Relaxed structures from a DFT study of N on O's site next to interstitial H in ZrO2 (P21/c); at a 3-fold site of O

They can include metastable forms, forms that only their symmetry keeps from distorting, and reference structures, such as a clean host or a free molecule. Many lattices were held, and may come from another functional. Learned potentials proposed many of the starting structures, and made any amorphous part.

A supercell with the defect (1 H, 1 N, 47 O and 24 Zr atoms), relaxed in r2SCAN:
73
Lattice="-6.0151 5.2249 5.2704 -6.0151 -5.2249 5.2704 3.43 0 10.5114" pbc="T T T"
O -3.509 0.858 3.466
Zr -1.768 -0.214 3.725
Zr -4.68 -2.829 4.168
Zr -4.688 2.394 4.168
O -2.933 -1.759 4.434
O -1.109 1.262 5.151
O -5.769 -1.263 5.384
O -0.613 -1.272 5.365
O -5.768 3.96 5.382
O -3.957 -3.441 6.11
O -3.945 1.772 6.112
Zr -2.201 -2.391 6.366
Zr -2.191 2.844 6.353
Zr -5.112 0.218 6.802
Zr 0.031 0.227 6.787
O -3.365 -0.847 7.063
O -6.686 -3.884 7.788
O -6.706 1.339 7.788
O -1.555 1.362 7.788
O -6.202 -1.353 8.009
O -1.046 -1.332 8.003
O -6.22 3.875 8.001
O -4.368 -4.383 8.736
O -4.4 0.818 8.743
O -9.526 0.852 8.742
O 0.786 0.863 8.702
Zr -7.787 -0.232 9.003
Zr -2.631 -0.233 8.999
Zr 2.535 -0.208 8.977
H -3.268 2.621 9.036
Zr -5.544 -2.836 9.425
Zr -5.618 2.376 9.427
N -3.733 3.355 9.577
O -8.949 -1.774 9.693
O -3.793 -1.774 9.69
O -7.164 1.244 10.435
O -1.962 1.254 10.412
O -6.624 -1.273 10.634
O -1.48 -1.27 10.635
O 0.362 1.748 11.343
O -4.807 -3.463 11.356
O -4.834 1.762 11.376
Zr -3.058 -2.396 11.628
Zr -3.071 2.826 11.631
Zr -0.825 0.218 12.047
Zr -11.115 0.211 12.066
Zr -5.974 0.214 12.061
O -4.228 -0.855 12.325
O 0.911 -0.862 12.315
O -9.339 -0.799 12.279
O -4.228 4.383 12.286
O -2.399 -3.879 13.037
O -2.398 1.339 13.041
O -7.535 1.37 13.051
O -7.053 -1.338 13.275
O -1.91 -1.348 13.266
O -1.915 3.881 13.272
O -5.23 0.853 13.995
Zr -8.608 -0.174 14.26
Zr -3.485 -0.217 14.257
Zr -6.397 -2.825 14.697
Zr -6.395 2.403 14.688
O -4.656 3.477 14.947
O -4.653 -1.761 14.957
O -2.826 -3.962 15.665
O -7.977 1.28 15.684
O -2.829 1.268 15.671
O -7.464 -1.257 15.919
O -5.656 1.756 16.612
Zr -3.911 -2.397 16.886
Zr -3.919 2.836 16.88
Zr -6.831 0.217 17.318
O -5.093 -0.864 17.589

A supercell with the defect (1 H, 1 N, 47 O and 24 Zr atoms), relaxed in HSE06:
73
Lattice="-6.0151 5.2249 5.2704 -6.0151 -5.2249 5.2704 3.43 0 10.5114" pbc="T T T"
O -3.492 0.882 3.438
Zr -1.772 -0.217 3.722
Zr -4.676 -2.833 4.166
Zr -4.683 2.389 4.168
O -2.948 -1.734 4.457
O -1.094 1.263 5.141
O -5.781 -1.266 5.391
O -0.626 -1.276 5.374
O -5.78 3.957 5.391
O -3.94 -3.468 6.081
O -3.928 1.744 6.082
Zr -2.193 2.846 6.349
Zr -2.206 -2.388 6.364
Zr -5.109 0.221 6.803
Zr 0.036 0.229 6.789
O -3.382 -0.875 7.089
O -6.673 -3.885 7.779
O -6.692 1.337 7.781
O -1.54 1.361 7.778
O -6.215 -1.351 8.017
O -1.059 -1.33 8.011
O -6.233 3.876 8.011
O -4.35 -4.354 8.707
O -4.381 0.848 8.715
O -9.511 0.876 8.715
O 0.801 0.886 8.679
Zr -7.792 -0.235 8.999
Zr -2.634 -0.233 8.997
Zr 2.532 -0.211 8.977
H -3.281 2.645 9.067
Zr -5.539 -2.839 9.426
Zr -5.617 2.375 9.432
N -3.749 3.38 9.606
O -8.964 -1.75 9.716
O -3.809 -1.746 9.718
O -7.152 1.245 10.426
O -1.95 1.259 10.402
O -6.637 -1.276 10.642
O -1.493 -1.271 10.643
O -4.789 -3.491 11.33
O 0.376 1.724 11.318
O -4.819 1.733 11.353
Zr -3.061 -2.392 11.627
Zr -3.075 2.828 11.635
Zr -0.821 0.22 12.046
Zr -11.11 0.214 12.067
Zr -5.972 0.216 12.062
O 0.897 -0.885 12.338
O -9.356 -0.827 12.304
O -4.244 4.356 12.315
O -4.244 -0.883 12.353
O -2.387 -3.883 13.027
O -2.385 1.334 13.033
O -7.524 1.368 13.041
O -7.065 -1.336 13.284
O -1.922 -1.347 13.274
O -1.928 3.881 13.281
O -5.215 0.876 13.971
Zr -8.611 -0.176 14.257
Zr -3.489 -0.222 14.256
Zr -6.393 -2.827 14.698
Zr -6.39 2.4 14.688
O -4.667 -1.738 14.982
O -4.67 3.501 14.972
O -2.813 -3.96 15.655
O -7.964 1.282 15.673
O -2.817 1.27 15.663
O -7.477 -1.259 15.928
O -5.642 1.734 16.588
Zr -3.915 -2.395 16.885
Zr -3.921 2.839 16.88
Zr -6.828 0.219 17.316
O -5.107 -0.887 17.611

A supercell with the defect (1 H, 1 N, 47 O and 24 Zr atoms), relaxed in PBEsol:
73
Lattice="-6.0151 5.2249 5.2704 -6.0151 -5.2249 5.2704 3.43 0 10.5114" pbc="T T T"
O -3.501 0.868 3.454
Zr -1.769 -0.221 3.723
Zr -4.682 -2.837 4.167
Zr -4.691 2.387 4.167
O -2.942 -1.749 4.443
O -1.106 1.262 5.148
O -5.771 -1.264 5.385
O -0.616 -1.272 5.365
O -5.771 3.96 5.384
O -3.948 -3.453 6.099
O -3.936 1.761 6.098
Zr -2.199 -2.384 6.364
Zr -2.19 2.853 6.352
Zr -5.113 0.225 6.801
Zr 0.026 0.234 6.786
O -3.373 -0.859 7.074
O -6.682 -3.883 7.787
O -6.701 1.338 7.786
O -1.552 1.363 7.786
O -6.204 -1.353 8.011
O -1.049 -1.332 8.004
O -6.223 3.875 8.003
O -4.358 -4.373 8.727
O -4.388 0.833 8.73
O -9.517 0.862 8.731
O 0.793 0.872 8.693
Zr -7.784 -0.239 9.002
Zr -2.628 -0.239 8.999
Zr 2.534 -0.214 8.976
H -3.274 2.605 9.046
Zr -5.545 -2.844 9.425
Zr -5.619 2.371 9.427
N -3.738 3.362 9.587
O -8.959 -1.763 9.703
O -3.802 -1.763 9.702
O -7.162 1.244 10.433
O -1.959 1.256 10.409
O -6.627 -1.273 10.636
O -1.483 -1.269 10.636
O -4.799 -3.473 11.347
O 0.369 1.74 11.334
O -4.826 1.752 11.365
Zr -3.056 -2.388 11.628
Zr -3.072 2.833 11.631
Zr -0.827 0.226 12.046
Zr -11.116 0.217 12.068
Zr -5.977 0.221 12.061
O -4.236 -0.865 12.336
O 0.903 -0.87 12.324
O -9.348 -0.811 12.293
O -4.239 4.373 12.297
O -2.396 -3.879 13.036
O -2.395 1.339 13.038
O -7.532 1.37 13.049
O -7.055 -1.338 13.278
O -1.912 -1.349 13.267
O -1.919 3.882 13.273
O -5.221 0.862 13.985
Zr -8.603 -0.182 14.263
Zr -3.483 -0.225 14.257
Zr -6.398 -2.831 14.698
Zr -6.395 2.396 14.689
O -4.659 -1.752 14.967
O -4.663 3.487 14.957
O -2.823 -3.963 15.664
O -7.973 1.281 15.683
O -2.826 1.268 15.669
O -7.467 -1.255 15.922
O -5.648 1.748 16.603
Zr -3.908 -2.389 16.887
Zr -3.916 2.843 16.88
Zr -6.832 0.224 17.319
O -5.1 -0.873 17.598

A supercell with the defect (1 H, 1 N, 47 O and 24 Zr atoms), relaxed in RPBE:
73
Lattice="-6.0151 5.2249 5.2704 -6.0151 -5.2249 5.2704 3.43 0 10.5114" pbc="T T T"
O -3.527 0.829 3.496
Zr -1.766 -0.216 3.725
Zr -4.683 -2.832 4.169
Zr -4.691 2.392 4.167
O -2.916 -1.788 4.406
O -1.12 1.259 5.157
O -5.757 -1.258 5.377
O -0.602 -1.266 5.359
O -5.757 3.964 5.376
O -3.975 -3.413 6.141
O -3.962 1.801 6.139
Zr -2.199 -2.387 6.366
Zr -2.189 2.848 6.352
Zr -5.114 0.222 6.802
Zr 0.03 0.229 6.787
O -3.347 -0.816 7.034
O -6.698 -3.879 7.795
O -6.717 1.344 7.794
O -1.566 1.365 7.794
O -6.19 -1.357 8.003
O -1.035 -1.337 7.997
O -6.208 3.873 7.996
O 0.769 0.833 8.731
O -4.387 -4.417 8.769
O -9.544 0.825 8.771
O -4.418 0.791 8.772
Zr -7.784 -0.233 9.002
Zr -2.629 -0.235 8.999
Zr 2.537 -0.211 8.977
H -3.252 2.587 9.02
Zr -5.546 -2.839 9.425
Zr -5.619 2.378 9.429
N -3.72 3.332 9.553
O -8.932 -1.801 9.665
O -3.774 -1.805 9.66
O -7.175 1.242 10.441
O -1.973 1.25 10.42
O -6.612 -1.269 10.627
O -1.468 -1.267 10.629
O -4.825 -3.431 11.387
O -4.851 1.794 11.404
O 0.344 1.777 11.371
Zr -3.055 -2.392 11.628
Zr -3.07 2.83 11.629
Zr -0.828 0.221 12.048
Zr -11.118 0.213 12.068
Zr -5.977 0.218 12.06
O -9.325 -0.774 12.254
O -4.208 -0.823 12.293
O 0.93 -0.832 12.286
O -4.21 4.413 12.256
O -2.411 -3.874 13.045
O -2.409 1.344 13.047
O -7.549 1.373 13.057
O -1.897 -1.352 13.26
O -7.041 -1.343 13.268
O -1.903 3.879 13.264
O -5.248 0.824 14.023
Zr -8.608 -0.18 14.262
Zr -3.483 -0.219 14.256
Zr -6.4 -2.828 14.697
Zr -6.398 2.399 14.688
O -4.634 -1.79 14.927
O -4.638 3.448 14.917
O -2.838 -3.966 15.673
O -7.99 1.276 15.692
O -2.841 1.265 15.678
O -7.454 -1.252 15.911
O -5.674 1.785 16.641
Zr -3.908 -2.394 16.886
Zr -3.916 2.839 16.88
Zr -6.834 0.22 17.318
O -5.075 -0.835 17.56
